Relaxed point defects in SbTaO5 (Cc)

Each is one defect in a periodic cell, named by the atoms that it adds and removes. Nearby atoms may have rearranged, and its site needn't be the most stable one. Unless it was free, the lattice is the bulk crystal's, which may come from another functional.

Sb in place of one O atom (O49Sb11Ta10, charge +3), loosely relaxed in r2SCAN:
70
Lattice="7.7745 2.4049 -5.2443 -6.4576 7.2147 -0.0462 5.1407 7.2147 5.3366" pbc="T T T"
Sb 1.116 8.883 -4.219
Ta 5.417 3.696 -4.025
Sb 2.878 10.985 -3.787
Sb 2.813 6.011 -3.749
O 4.584 2.036 -3.279
O 4.607 6.832 -3.273
O 2.019 7.685 -2.874
O 8.455 5.234 -2.802
O -0.78 6.967 -2.559
O 5.602 4.49 -2.393
O 5.69 9.288 -2.4
O 3.088 5.213 -1.971
O 9.565 7.573 -1.966
O 3.206 9.98 -1.823
O 0.397 9.205 -1.512
O 0.343 4.342 -1.387
Ta -1.354 8.441 -1.426
Ta 5.091 10.815 -1.356
Ta 5.097 6.093 -1.344
O 6.811 6.766 -1.271
O 6.822 11.542 -1.302
Sb 2.161 3.579 -1.2
Sb 8.572 10.687 -1.221
Sb 8.597 5.965 -1.052
Sb 2.181 8.499 -1.011
O 4.015 2.785 -0.663
O -2.493 5.041 -0.674
O 3.986 7.613 -0.614
O 10.373 9.945 -0.626
O 3.995 12.403 -0.629
O 1.437 2.058 -0.301
O 1.377 6.883 -0.325
O 7.803 9.214 -0.218
O 1.388 11.642 -0.173
O 7.644 14.328 0.036
O -1.389 7.506 0.144
O -1.301 2.538 0.243
O 4.991 5.144 0.239
O 4.983 14.71 0.182
O 5.027 9.973 0.31
O 2.453 4.443 0.624
O -3.809 6.812 0.563
O 8.877 11.682 0.667
O 2.469 14.05 0.684
O 2.458 9.266 0.783
O -0.327 5.202 1.191
Ta -2.032 5.994 1.227
Ta -1.981 10.774 1.152
Ta 4.469 8.428 1.276
O -0.286 10.049 1.268
Ta 4.377 13.085 1.283
Sb 1.441 5.989 1.38
O 6.148 7.636 1.418
O 6.154 12.522 1.372
Sb 7.937 8.432 1.531
Sb 1.483 10.853 1.573
O 3.303 6.834 1.949
O -3.102 9.275 1.979
O 3.312 11.62 2.078
O 0.671 7.517 2.287
O 7.195 10.022 2.387
O 0.64 12.374 2.472
O -2.081 11.703 2.794
O 4.305 9.24 2.929
O 1.821 14.789 3.302
O 1.746 9.946 3.358
Ta 3.625 5.976 3.698
Ta 3.818 10.767 3.981
Sb 0.923 13.211 4.149
O -1.06 13.936 4.254

Sb in place of one O atom (O49Sb11Ta10, charge +5), loosely relaxed in r2SCAN:
70
Lattice="7.7745 2.4049 -5.2443 -6.4576 7.2147 -0.0462 5.1407 7.2147 5.3366" pbc="T T T"
Ta 5.755 3.496 -4.063
O 1.04 10.088 -4.056
Sb 2.839 6.063 -3.829
Sb 2.832 10.818 -3.692
O 4.563 2.036 -3.276
O 4.671 6.835 -3.305
O 1.989 7.582 -2.961
O 8.504 5.182 -2.852
O 5.726 4.422 -2.448
O -0.919 6.85 -2.41
O 5.645 9.307 -2.281
O 3.17 5.182 -2.032
O 9.587 7.59 -1.916
O 3.081 9.948 -1.927
Ta 5.2 5.92 -1.464
O 0.327 4.241 -1.367
Ta -1.462 8.408 -1.401
O 0.232 9.181 -1.402
O 6.85 6.745 -1.264
Sb 1.987 8.404 -1.254
Ta 5.139 10.893 -1.318
O 6.839 11.603 -1.271
Sb 2.233 3.795 -1.063
Sb 8.625 5.925 -1.089
Sb 8.622 10.796 -1.08
O 4.009 7.531 -0.797
O 3.927 2.804 -0.603
O -2.483 5.263 -0.608
O 10.426 9.943 -0.601
O 3.997 12.411 -0.596
O 1.408 6.819 -0.292
O 1.385 2.076 -0.224
O 7.754 9.285 -0.17
O 1.388 11.603 -0.242
O 7.809 14.04 -0.241
O -1.465 2.636 0.078
O 4.967 5.121 0.212
O -1.52 7.585 0.25
O 4.943 9.96 0.325
O 4.971 14.755 0.288
O -4.027 6.868 0.634
O 2.433 9.181 0.624
O 2.434 4.501 0.743
O 8.929 11.662 0.712
O 2.445 14.019 0.673
Ta 4.253 8.271 0.864
Ta -1.958 10.776 1.221
O -0.324 5.307 1.297
Ta -2.027 6.06 1.339
O -0.263 10.066 1.329
Ta 4.472 13.168 1.309
O 6.181 12.474 1.38
Sb 1.451 6.108 1.504
Sb 7.995 8.387 1.473
Sb 1.526 10.844 1.498
O 6.034 7.803 1.554
O 3.324 6.93 2.026
O -3.126 9.246 2.013
O 3.395 11.549 2.032
O 0.677 7.619 2.419
O 0.783 12.387 2.429
O 7.051 9.83 2.672
O -2.065 11.71 2.847
O 1.967 9.933 3.284
O 1.665 14.812 3.325
Sb 5.497 8.769 3.485
Ta 3.631 5.882 3.911
O 5.47 6.837 4.015
Ta 3.628 11.042 3.999
Sb 0.821 13.167 4.172

Sb in place of one O atom (O49Sb11Ta10, charge -1), loosely relaxed in r2SCAN:
70
Lattice="7.7745 2.4049 -5.2443 -6.4576 7.2147 -0.0462 5.1407 7.2147 5.3366" pbc="T T T"
Sb 0.953 9.287 -4.219
Ta 5.338 3.819 -3.905
Sb 2.589 6.082 -3.929
Sb 2.951 10.962 -3.741
O 4.55 2.084 -3.234
O 4.809 6.827 -3.208
O 1.798 7.952 -2.95
O 8.504 5.231 -2.83
O -0.791 6.942 -2.472
O 5.672 9.327 -2.403
O 5.776 4.424 -2.248
O 9.559 7.591 -1.926
O 3.272 5.051 -1.814
O 3.213 9.983 -1.834
Ta 5.038 6.035 -1.364
Ta -1.366 8.423 -1.368
O 0.373 4.316 -1.344
O 6.786 6.72 -1.263
Ta 5.105 10.841 -1.297
O 6.85 11.508 -1.315
O 0.332 9.21 -1.249
Sb 8.631 10.675 -1.22
Sb 2.206 3.568 -1.136
Sb 8.581 5.995 -1.09
Sb 2.145 8.474 -1.048
O -2.465 5.077 -0.7
O 3.924 12.35 -0.651
O 4.015 2.737 -0.56
O 3.959 7.597 -0.628
O 10.428 9.959 -0.634
O 1.438 2.046 -0.25
O 1.442 6.825 -0.286
O 7.622 14.231 -0.334
O 7.828 9.198 -0.234
O 1.416 11.619 -0.221
O -1.404 2.612 0.241
O -1.386 7.493 0.188
O 4.819 14.617 0.187
O 5.016 5.189 0.341
O 4.993 9.901 0.292
O -3.826 6.785 0.56
O 8.836 11.576 0.562
O 2.467 4.403 0.714
O 2.376 14.036 0.694
O 2.463 9.231 0.752
O -0.284 5.237 1.244
Ta -1.972 10.849 1.24
O 5.93 12.358 1.215
Ta -2.03 5.954 1.267
O 6.177 7.679 1.256
Ta 4.457 8.343 1.297
O -0.286 10.067 1.33
Ta 4.284 13.156 1.276
Sb 1.505 5.979 1.475
Sb 7.937 8.46 1.53
Sb 1.502 10.824 1.525
O 3.32 6.817 2.018
O -3.066 9.252 2.007
O 3.311 11.578 2.064
O 0.691 7.543 2.283
O 7.154 9.987 2.449
O 0.785 12.394 2.356
O 4.343 9.261 2.902
O -2.141 11.658 2.889
O 1.792 9.932 3.318
O 1.826 14.805 3.296
O 5.586 6.792 3.582
Ta 3.863 6.064 3.909
Ta 3.814 10.791 3.957
Sb 0.884 13.217 4.074

Sb in place of one O atom (O49Sb11Ta10, charge -3), loosely relaxed in r2SCAN:
70
Lattice="7.7745 2.4049 -5.2443 -6.4576 7.2147 -0.0462 5.1407 7.2147 5.3366" pbc="T T T"
Sb 1.114 9.262 -4.408
Ta 5.454 3.808 -3.965
Sb 2.524 5.967 -3.87
Sb 3.031 10.929 -3.686
O 4.702 2.104 -3.328
O 4.714 6.837 -3.155
O 1.879 7.976 -2.994
O 8.509 5.203 -2.834
O -0.677 6.891 -2.456
O 5.765 4.458 -2.295
O 5.745 9.313 -2.266
O 9.5 7.587 -1.961
O 3.246 10.007 -1.772
O 3.312 5.047 -1.671
Ta -1.347 8.369 -1.367
O 0.422 4.331 -1.334
Ta 5.003 6.027 -1.332
O 6.777 6.709 -1.271
O 0.359 9.223 -1.317
O 6.85 11.543 -1.3
Sb 8.609 10.734 -1.238
Ta 5.123 10.798 -1.155
Sb 2.231 3.535 -1.094
Sb 8.546 5.958 -1.094
Sb 2.159 8.487 -1.055
O 10.374 9.982 -0.693
O 3.894 12.37 -0.65
O -2.454 5.085 -0.606
O 3.969 7.583 -0.557
O 4.061 2.732 -0.532
O 1.402 6.825 -0.374
O 7.702 13.998 -0.262
O 1.501 1.982 -0.241
O 7.852 9.249 -0.239
O 1.39 11.593 -0.237
O -1.313 2.614 0.178
O -1.313 7.458 0.192
O 4.848 14.698 0.224
O 5.034 5.196 0.399
O 4.998 9.803 0.356
O 8.922 11.59 0.581
O 2.437 4.375 0.738
O 2.394 14.05 0.652
O 2.439 9.216 0.764
O -3.668 6.911 0.878
O 5.832 12.276 1.087
O -0.326 5.177 1.236
O 6.305 7.719 1.216
O -0.289 10.006 1.318
Ta -1.948 10.819 1.257
Ta 4.259 13.196 1.261
Ta -2.098 5.974 1.362
Sb 1.385 5.98 1.379
Ta 4.515 8.178 1.473
Sb 8.028 8.531 1.52
Sb 1.495 10.81 1.517
O 3.117 6.759 1.896
O -3.027 9.278 2.084
O 3.253 11.662 2.072
O 0.628 7.533 2.288
O 0.68 12.315 2.345
O 7.253 10.081 2.437
O 4.317 9.414 2.828
O -2.144 11.638 2.914
O 5.036 7.03 3.169
O 2.012 14.953 3.21
O 1.8 9.944 3.314
Ta 3.599 6.012 3.787
Ta 3.816 10.899 3.966
Sb 0.701 13.21 4.094

Sb in place of one O atom (O49Sb11Ta10, charge +2, atomic moments summing to 0.7 μB), loosely relaxed in r2SCAN:
70
Lattice="7.7745 2.4049 -5.2443 -6.4576 7.2147 -0.0462 5.1407 7.2147 5.3366" pbc="T T T"
Sb 1.021 8.961 -4.127
Ta 5.419 3.745 -4.005
Sb 2.824 6.017 -3.777
Sb 2.845 11.004 -3.787
O 4.567 2.063 -3.263
O 4.651 6.793 -3.289
O 8.48 5.284 -2.802
O 2.089 7.612 -2.822
O -0.787 6.976 -2.567
O 5.673 9.275 -2.404
O 5.696 4.471 -2.347
O 3.129 5.177 -2.001
O 9.557 7.595 -1.958
O 3.197 9.976 -1.815
O 0.413 9.166 -1.531
O 0.351 4.356 -1.397
Ta -1.367 8.445 -1.422
Ta 5.065 10.8 -1.359
Ta 5.113 6.071 -1.348
O 6.811 6.779 -1.255
O 6.797 11.526 -1.327
Sb 2.167 3.586 -1.203
Sb 8.56 10.7 -1.212
Sb 8.602 5.988 -1.048
Sb 2.203 8.458 -1.016
O 4.015 2.783 -0.658
O -2.459 5.085 -0.703
O 4.008 7.597 -0.608
O 10.369 9.969 -0.633
O 3.991 12.401 -0.63
O 1.426 2.077 -0.303
O 1.386 6.86 -0.301
O 7.802 9.206 -0.213
O 1.391 11.651 -0.185
O 7.76 14.138 -0.1
O -1.396 7.514 0.148
O -1.357 2.615 0.236
O 4.988 5.138 0.24
O 4.943 14.714 0.163
O 5.021 9.96 0.309
O 2.46 4.444 0.626
O -3.832 6.785 0.58
O 8.846 11.647 0.653
O 2.46 14.054 0.693
O 2.454 9.261 0.77
O -0.327 5.211 1.198
Ta -2.042 5.987 1.22
Ta -2.001 10.782 1.179
Ta 4.464 8.413 1.288
O -0.294 10.061 1.261
Ta 4.389 13.099 1.27
Sb 1.445 5.989 1.41
O 6.147 7.633 1.428
O 6.156 12.524 1.365
Sb 7.936 8.437 1.543
Sb 1.478 10.859 1.559
O 3.294 6.843 1.951
O -3.115 9.266 1.973
O 3.319 11.624 2.054
O 0.655 7.527 2.295
O 7.169 10.013 2.392
O 0.663 12.4 2.448
O -2.094 11.722 2.793
O 4.309 9.245 2.932
O 1.751 9.953 3.335
O 1.816 14.787 3.317
Ta 3.638 6.013 3.74
Ta 3.815 10.797 3.957
Sb 0.897 13.185 4.167
O -1.058 13.928 4.267

Sb in place of one O atom (O49Sb11Ta10, charge +4, atomic moments summing to 0.8 μB), loosely relaxed in r2SCAN:
70
Lattice="7.7745 2.4049 -5.2443 -6.4576 7.2147 -0.0462 5.1407 7.2147 5.3366" pbc="T T T"
Sb 1.415 8.671 -4.349
Ta 5.484 3.691 -4.039
Sb 2.821 5.926 -3.708
Sb 2.889 11.113 -3.73
O 4.657 2.027 -3.289
O 4.589 6.826 -3.274
O 8.396 5.31 -2.801
O 2.034 7.561 -2.808
O -0.797 6.928 -2.515
O 5.6 4.508 -2.42
O 5.643 9.304 -2.409
O 9.548 7.586 -1.961
O 3.108 5.182 -1.927
O 3.152 9.993 -1.892
O 0.391 9.186 -1.476
O 0.351 4.341 -1.37
Ta -1.344 8.443 -1.43
Ta 5.094 6.107 -1.341
O 6.8 6.787 -1.251
Ta 5.12 10.838 -1.349
O 6.846 11.547 -1.279
Sb 2.163 3.565 -1.173
Sb 8.606 10.697 -1.224
Sb 8.586 5.992 -1.027
Sb 2.175 8.479 -1.019
O 4.01 2.785 -0.652
O -2.534 5.079 -0.667
O 3.984 7.621 -0.616
O 10.415 9.955 -0.612
O 3.988 12.417 -0.629
O 1.417 2.025 -0.291
O 1.347 6.882 -0.303
O 7.826 9.234 -0.221
O 1.384 11.648 -0.192
O -1.558 7.502 0.149
O 7.639 14.305 0.063
O -1.302 2.579 0.23
O 4.995 14.765 0.221
O 4.992 5.165 0.252
O 5.016 9.968 0.293
O 2.43 4.424 0.649
O -4.096 6.796 0.589
O 8.931 11.667 0.692
O 2.484 14.07 0.696
O 2.474 9.263 0.764
Ta -1.953 10.792 1.147
O -0.368 5.23 1.221
Ta -2.062 5.98 1.232
Ta 4.482 8.422 1.279
O -0.276 10.03 1.255
Ta 4.376 13.104 1.29
Sb 1.428 5.992 1.392
O 6.174 7.664 1.412
O 6.146 12.503 1.358
Sb 7.961 8.464 1.525
Sb 1.495 10.831 1.539
O 3.306 6.837 1.953
O -3.083 9.301 1.996
O 3.303 11.635 2.072
O 0.671 7.529 2.293
O 7.238 10.046 2.395
O 0.623 12.339 2.426
O -2.1 11.669 2.814
O 4.322 9.267 2.922
O 1.817 14.811 3.289
O 1.759 9.954 3.353
Ta 3.62 5.961 3.688
Ta 3.815 10.79 3.957
Sb 0.932 13.221 4.058
O -1.031 13.886 4.115

Sb in place of one O atom (O49Sb11Ta10, charge -2, atomic moments summing to 0.8 μB), loosely relaxed in r2SCAN:
70
Lattice="7.7745 2.4049 -5.2443 -6.4576 7.2147 -0.0462 5.1407 7.2147 5.3366" pbc="T T T"
Sb 1.19 9.197 -4.393
Ta 5.462 3.747 -4.006
Sb 2.567 5.941 -3.846
Sb 3.038 10.963 -3.681
O 4.674 2.061 -3.301
O 4.689 6.859 -3.166
O 1.918 7.962 -2.964
O 8.484 5.206 -2.825
O -0.676 6.917 -2.482
O 5.715 4.46 -2.35
O 5.729 9.33 -2.278
O 9.483 7.582 -1.994
O 3.257 10.018 -1.762
O 3.282 5.062 -1.688
Ta -1.33 8.376 -1.365
O 0.416 4.339 -1.342
Ta 4.995 6.03 -1.341
O 6.764 6.714 -1.283
O 0.364 9.232 -1.321
O 6.854 11.542 -1.294
Sb 8.601 10.713 -1.233
Sb 2.221 3.537 -1.098
Sb 8.531 5.964 -1.09
Ta 5.118 10.818 -1.138
Sb 2.174 8.504 -1.032
O 10.363 9.954 -0.681
O 3.894 12.393 -0.657
O -2.474 5.121 -0.647
O 3.971 7.587 -0.555
O 4.053 2.722 -0.55
O 1.391 6.841 -0.386
O 1.487 1.991 -0.237
O 7.833 9.238 -0.222
O 1.379 11.616 -0.204
O 7.781 14.022 -0.227
O -1.328 2.609 0.182
O -1.299 7.462 0.19
O 4.921 14.718 0.187
O 5.034 5.178 0.37
O 5 9.804 0.361
O 8.93 11.564 0.602
O 2.42 14.072 0.64
O 2.431 4.375 0.728
O -3.654 6.903 0.779
O 2.441 9.235 0.784
O 5.839 12.284 1.077
O -0.341 5.165 1.205
O 6.279 7.688 1.236
Ta -1.946 10.807 1.234
Ta 4.27 13.199 1.249
O -0.275 10.029 1.331
Ta -2.083 5.985 1.377
Sb 1.373 5.981 1.35
Ta 4.5 8.19 1.478
Sb 8.002 8.502 1.538
Sb 1.497 10.84 1.553
O 3.113 6.755 1.867
O -3.017 9.276 2.08
O 3.267 11.679 2.073
O 0.619 7.519 2.287
O 7.242 10.055 2.446
O 0.709 12.373 2.402
O 4.312 9.426 2.837
O -2.129 11.626 2.893
O 4.994 7.045 3.232
O 1.793 9.943 3.331
O 1.95 14.865 3.254
Ta 3.565 5.975 3.736
Ta 3.817 10.898 3.97
Sb 0.779 13.222 4.167
